Relaxed structures: Fm-3m Cu(111) on Pm-3m MgPd(111)

3 cells of Cu(111) on 1 of MgPd(111), with [11-2] along [10-1]; the film is strained by +1.7% and +1.7% in the plane and −1.1% along its normal. The learned potential PET-MAD placed the film on the substrate, for up to three pairs of terminations. DFT then relaxed up to 6 Å on each side of the interface, with the rest of the substrate held and the rest of the film rigid, and the same atoms of each slab alone.

The interface (Cu18Mg7Pd7), relaxed in r2SCAN+rVV10:
32
Lattice="4.4437 0 0 -2.2219 3.8484 0 0 0 38.4" pbc="T T F"
Mg 0.004 2.569 7.446
Pd 2.224 1.285 8.48
Mg 0.004 0.002 9.22
Pd 0.003 2.566 10.171
Mg 2.224 1.282 11.099
Pd 0.001 0 11.973
Mg 0 2.566 12.869
Pd 2.222 1.283 13.776
Mg 2.218 3.846 14.693
Pd -0.006 2.558 15.621
Mg 2.213 1.277 16.414
Pd 2.203 3.844 17.39
Mg -0.029 2.56 18.457
Pd 2.186 1.276 18.93
Cu -0.716 1.282 20.92
Cu 1.429 2.613 20.924
Cu -0.797 3.807 20.927
Cu 2.935 0.011 22.939
Cu 0.718 1.293 22.937
Cu 2.937 2.57 22.94
Cu 2.19 1.279 24.966
Cu -0.033 2.56 24.961
Cu 2.188 3.845 24.955
Cu 3.663 1.265 26.985
Cu 1.441 2.548 26.985
Cu -0.781 3.831 26.985
Cu 0.697 1.259 28.996
Cu 2.919 2.542 28.996
Cu 0.697 3.825 28.996
Cu 2.179 1.26 30.999
Cu -0.043 2.543 30.999
Cu 2.179 3.825 30.999

The strained slab of Fm-3m Cu(111) alone (Cu18), relaxed in r2SCAN+rVV10:
18
Lattice="4.4437 0 0 -2.2219 3.8484 0 0 0 23.04" pbc="T T F"
Cu 3.665 1.279 6.502
Cu 1.443 2.561 6.502
Cu -0.779 3.844 6.502
Cu 0.702 1.278 8.503
Cu 2.924 2.561 8.503
Cu 0.702 3.844 8.503
Cu 2.184 1.278 10.513
Cu -0.038 2.561 10.513
Cu 2.184 3.844 10.513
Cu 3.668 1.279 12.524
Cu 1.446 2.562 12.524
Cu -0.775 3.845 12.524
Cu 0.703 1.273 14.536
Cu 2.924 2.555 14.536
Cu 0.703 3.838 14.536
Cu 2.184 1.274 16.538
Cu -0.038 2.556 16.538
Cu 2.184 3.839 16.538

The interface (Cu18Mg7Pd7), relaxed in r2SCAN+rVV10:
32
Lattice="4.4437 0 0 -2.2219 3.8484 0 0 0 38.4" pbc="T T F"
Pd 2.225 1.286 7.593
Mg 0.003 0.002 8.217
Pd 0.003 2.568 9.111
Mg 2.223 1.283 10.098
Pd 0.001 0.001 10.986
Mg 0 2.565 11.849
Pd 2.222 1.283 12.764
Mg 0 0 13.671
Pd -0.002 2.568 14.559
Mg 2.221 1.284 15.531
Pd -0.001 0.001 16.326
Mg 0.002 2.568 17.307
Pd 2.229 1.286 18.348
Mg 0.002 0.004 18.866
Cu 0.79 1.349 20.816
Cu 2.996 2.47 20.808
Cu 0.647 3.844 20.811
Cu -0.006 2.558 22.843
Cu 2.219 3.837 22.788
Cu 2.22 1.274 22.86
Cu 3.696 1.253 24.853
Cu 1.469 2.546 24.852
Cu -0.76 3.822 24.852
Cu 0.722 1.247 26.875
Cu 2.944 2.53 26.875
Cu 0.722 3.813 26.875
Cu 2.2 1.241 28.887
Cu -0.022 2.523 28.887
Cu 2.2 3.806 28.887
Cu 3.682 1.242 30.889
Cu 1.46 2.524 30.889
Cu -0.762 3.807 30.889
